Relaxed point defects in BiInTe (Pnma)

Each is one defect in a periodic cell, named by the atoms that it adds and removes. Nearby atoms may have rearranged, and its site needn't be the most stable one. Unless it was free, the lattice is the bulk crystal's, which may come from another functional.

One Te vacancy (Bi24In24Te23), relaxed in r2SCANh:
71
Lattice="0 0 -11.3285 0 -13.196 0 -17.3807 0 0" pbc="T T T"
Te -11.78 -7.748 -11.217
Te -11.78 -3.248 -11.217
In -2.888 -9.903 -10.446
Bi -16.74 -7.675 -10.441
In -2.958 -5.498 -10.45
Bi -16.74 -3.322 -10.441
In -2.888 -1.094 -10.446
Bi -16.659 -12.096 -10.335
In -11.795 -10.206 -9.632
In -11.795 -0.791 -9.632
Bi -8.01 -12.096 -9.542
Bi -8.156 -7.699 -9.459
Bi -8.156 -3.297 -9.459
In -11.693 -5.498 -9.383
Te -3.08 -12.096 -8.594
Te -3.116 -7.696 -8.601
Te -3.116 -3.301 -8.601
Te -14.348 -9.897 -8.36
Te -14.348 -1.1 -8.36
Te -14.335 -5.498 -8.34
Bi -9.436 -9.981 -7.903
Bi -9.436 -1.016 -7.903
In -5.775 -12.096 -7.697
In -5.83 -7.711 -7.7
Bi -9.348 -5.498 -7.719
In -5.83 -3.286 -7.7
Bi -0.626 -9.899 -6.555
Bi -0.626 -1.098 -6.555
In -14.433 -12.096 -6.504
In -14.364 -7.703 -6.495
Bi -0.59 -5.498 -6.48
In -14.364 -3.294 -6.495
Te -5.71 -9.9 -5.839
Te -5.709 -5.498 -5.83
Te -5.71 -1.096 -5.839
Te -11.758 -12.096 -5.495
Te -11.707 -7.722 -5.477
Te -11.707 -3.275 -5.477
In -3.007 -9.89 -4.887
In -3.006 -5.498 -4.861
In -3.007 -1.107 -4.887
Bi -16.796 -12.096 -4.837
Bi -16.73 -7.737 -4.824
Bi -16.73 -3.259 -4.824
Bi -8.053 -12.096 -3.654
In -11.657 -9.916 -3.613
Bi -8.073 -7.719 -3.621
In -11.649 -5.498 -3.642
Bi -8.073 -3.278 -3.621
In -11.657 -1.081 -3.613
Te -3.043 -12.096 -3.04
Te -3.062 -7.702 -3.015
Te -3.062 -3.295 -3.015
Te -14.35 -5.498 -2.724
Te -14.246 -10.06 -2.448
Te -14.246 -0.936 -2.448
In -5.684 -12.096 -1.993
In -5.7 -7.699 -1.968
In -5.7 -3.298 -1.968
Bi -9.294 -9.936 -1.927
Bi -9.302 -5.498 -1.937
Bi -9.294 -1.061 -1.927
In -14.443 -7.696 -0.865
In -14.443 -3.301 -0.865
Bi -0.507 -9.939 -0.77
Bi -0.622 -5.498 -0.822
Bi -0.507 -1.057 -0.77
In -13.953 -12.096 -0.311
Te -5.556 -9.9 -0.135
Te -5.624 -5.498 -0.126
Te -5.556 -1.097 -0.135
